Relaxed surfaces of Rh3Pd4As10P4 (P21/c)

Miller indices refer to the conventional cell with roughly a = 20.4 Å, b = 5.9 Å, c = 5.9 Å, beta = 93.3°. A slab's termination, or an adsorbate's site, needn't be the most stable one. Unless it was free, the lattice is the bulk crystal's, which may come from another functional.

A (100) slab with NH3 added as an adsorbate (As40H3NP16Pd16Rh12), relaxed in r2SCAN with the first 40 atoms held:
88
Lattice="5.9377 5.9381 0 -5.9377 5.9381 0 0 0 33.1732" pbc="T T F"
As 1.067 3.716 5.95
As -1.902 5.191 5.95
As 4.036 5.191 5.95
As 1.067 9.654 5.95
Pd -1.138 2.986 6.773
Pd -4.106 5.921 6.773
Pd 1.831 5.921 6.773
Pd -1.138 8.924 6.773
As -0.504 0.623 7.336
As -0.504 6.561 7.336
As -3.473 8.284 7.336
As 2.465 8.284 7.336
As -0.43 3.692 9.036
As -3.398 5.215 9.036
As 2.539 5.215 9.036
As -0.43 9.63 9.036
Rh 1.801 2.969 9.65
Rh -1.167 5.938 9.65
Rh 4.77 5.938 9.65
Rh 1.801 8.907 9.65
As -1.875 2.267 10.334
As -4.844 6.641 10.334
As 1.094 6.641 10.334
As -1.875 8.205 10.334
As 1.128 3.641 11.899
As -1.841 5.267 11.899
As 4.097 5.267 11.899
As 1.128 9.579 11.899
Pd -1.166 2.975 12.667
Pd -4.135 5.932 12.667
Pd 1.802 5.932 12.667
Pd -1.166 8.914 12.667
As -0.494 0.669 13.379
As -0.494 6.607 13.379
As -3.463 8.238 13.379
As 2.475 8.238 13.379
As -0.451 3.666 14.968
As -3.42 5.241 14.968
As 2.517 5.241 14.968
As -0.451 9.604 14.968
Pd 1.816 2.986 15.721
Pd -1.153 5.922 15.722
Pd 4.784 5.921 15.72
Pd 1.815 8.923 15.719
As -1.812 2.295 16.375
As -4.782 6.613 16.373
As 1.157 6.61 16.376
As -1.812 8.235 16.378
P 1.255 3.662 18.027
P -1.713 5.246 18.022
P 4.222 5.246 18.024
P 1.251 9.603 18.017
Rh -1.03 2.979 18.663
Rh -4.004 5.936 18.659
Rh 1.933 5.931 18.665
Rh -1.039 8.914 18.669
P -0.295 0.745 19.001
P -0.297 6.677 19.007
P -3.267 8.169 19.01
P 2.672 8.167 18.99
P -0.268 3.721 20.731
P -3.233 5.187 20.713
P 2.7 5.178 20.73
P -0.274 9.663 20.728
Rh -2.489 2.97 21.051
Rh -5.455 5.942 21.065
Rh 0.487 5.939 21.076
Rh -2.502 8.897 21.085
P -1.791 6.62 21.665
P 4.153 6.621 21.663
P 1.18 8.229 21.664
P 1.133 2.296 21.761
As -1.858 3.616 23.362
As -4.786 5.277 23.377
As 1.114 5.33 23.445
As -1.862 9.55 23.433
Pd -2.454 5.991 23.838
Pd 3.472 6.003 23.832
Pd 0.51 8.867 23.835
Pd 0.51 2.94 23.971
As -0.296 0.697 24.704
As 2.661 8.16 24.738
As -0.33 6.751 24.774
As -3.202 8.145 24.829
N 0.047 3.564 26.069
H -0.079 4.575 26.127
H -0.803 3.119 26.399
H 0.815 3.292 26.674

A (100) slab with NH3 added as an adsorbate (As40H3NP16Pd16Rh12), relaxed in r2SCAN with the first 44 atoms held:
88
Lattice="5.9377 5.9381 0 -5.9377 5.9381 0 0 0 33.1732" pbc="T T F"
As -0.409 0.776 5.964
As -0.409 6.714 5.964
As -3.378 8.131 5.964
As 2.56 8.131 5.964
Pd 0.436 2.923 6.859
Pd -2.533 5.984 6.859
Pd 3.405 5.984 6.859
Pd 0.436 8.861 6.859
As -1.914 3.605 7.257
As -4.883 5.302 7.257
As 1.055 5.302 7.257
As -1.914 9.543 7.257
P 1.198 2.283 9.008
P -1.771 6.624 9.008
P 4.167 6.624 9.008
P 1.198 8.221 9.008
Rh -2.469 2.961 9.614
Rh -5.438 5.946 9.614
Rh 0.5 5.946 9.614
Rh -2.469 8.899 9.614
P -0.241 3.714 9.96
P -3.21 5.193 9.96
P 2.728 5.193 9.96
P -0.241 9.652 9.96
P -0.292 0.745 11.665
P -0.292 6.683 11.665
P -3.261 8.163 11.665
P 2.677 8.163 11.665
Rh -1.033 2.977 12.011
Rh -4.002 5.93 12.011
Rh 1.935 5.93 12.011
Rh -1.033 8.915 12.011
P 1.256 3.663 12.646
P -1.712 5.244 12.646
P 4.225 5.244 12.646
P 1.256 9.601 12.646
As -1.812 2.296 14.294
As -4.781 6.611 14.294
As 1.157 6.611 14.294
As -1.812 8.234 14.294
Pd 1.816 2.984 14.951
Pd -1.153 5.923 14.951
Pd 4.785 5.923 14.951
Pd 1.816 8.922 14.951
As -0.453 3.668 15.704
As -3.422 5.241 15.708
As 2.515 5.24 15.705
As -0.453 9.605 15.706
As -0.49 0.681 17.283
As -0.498 6.61 17.295
As -3.46 8.228 17.288
As 2.476 8.227 17.288
Pd -1.167 2.981 18.001
Pd -4.135 5.929 18.007
Pd 1.798 5.927 18.005
Pd -1.166 8.914 18.003
As 4.096 5.264 18.741
As 1.128 3.638 18.756
As -1.852 5.265 18.767
As 1.129 9.583 18.751
As -1.882 2.254 20.32
As -4.842 6.646 20.34
As 1.071 6.659 20.334
As -1.889 8.183 20.332
Rh 1.801 2.96 21.019
Rh -1.184 5.937 21.026
Rh 4.773 5.944 20.997
Rh 1.805 8.906 21.004
As -0.435 3.69 21.61
As 2.537 5.22 21.599
As -0.431 9.625 21.607
As -3.441 5.241 21.729
As -0.529 0.624 23.285
As -0.525 6.566 23.321
As -3.506 8.311 23.338
As 2.481 8.254 23.277
Pd -1.131 2.985 23.881
Pd 1.831 5.927 23.874
Pd -1.148 8.931 23.881
Pd -4.118 5.932 24.006
As 1.054 3.758 24.749
As 4.043 5.212 24.724
As 1.092 9.567 24.692
As -1.845 5.19 24.758
N -4.613 6.54 26.134
H 1.317 1.615 26.238
H -5.532 6.191 26.39
H -3.93 6.149 26.773
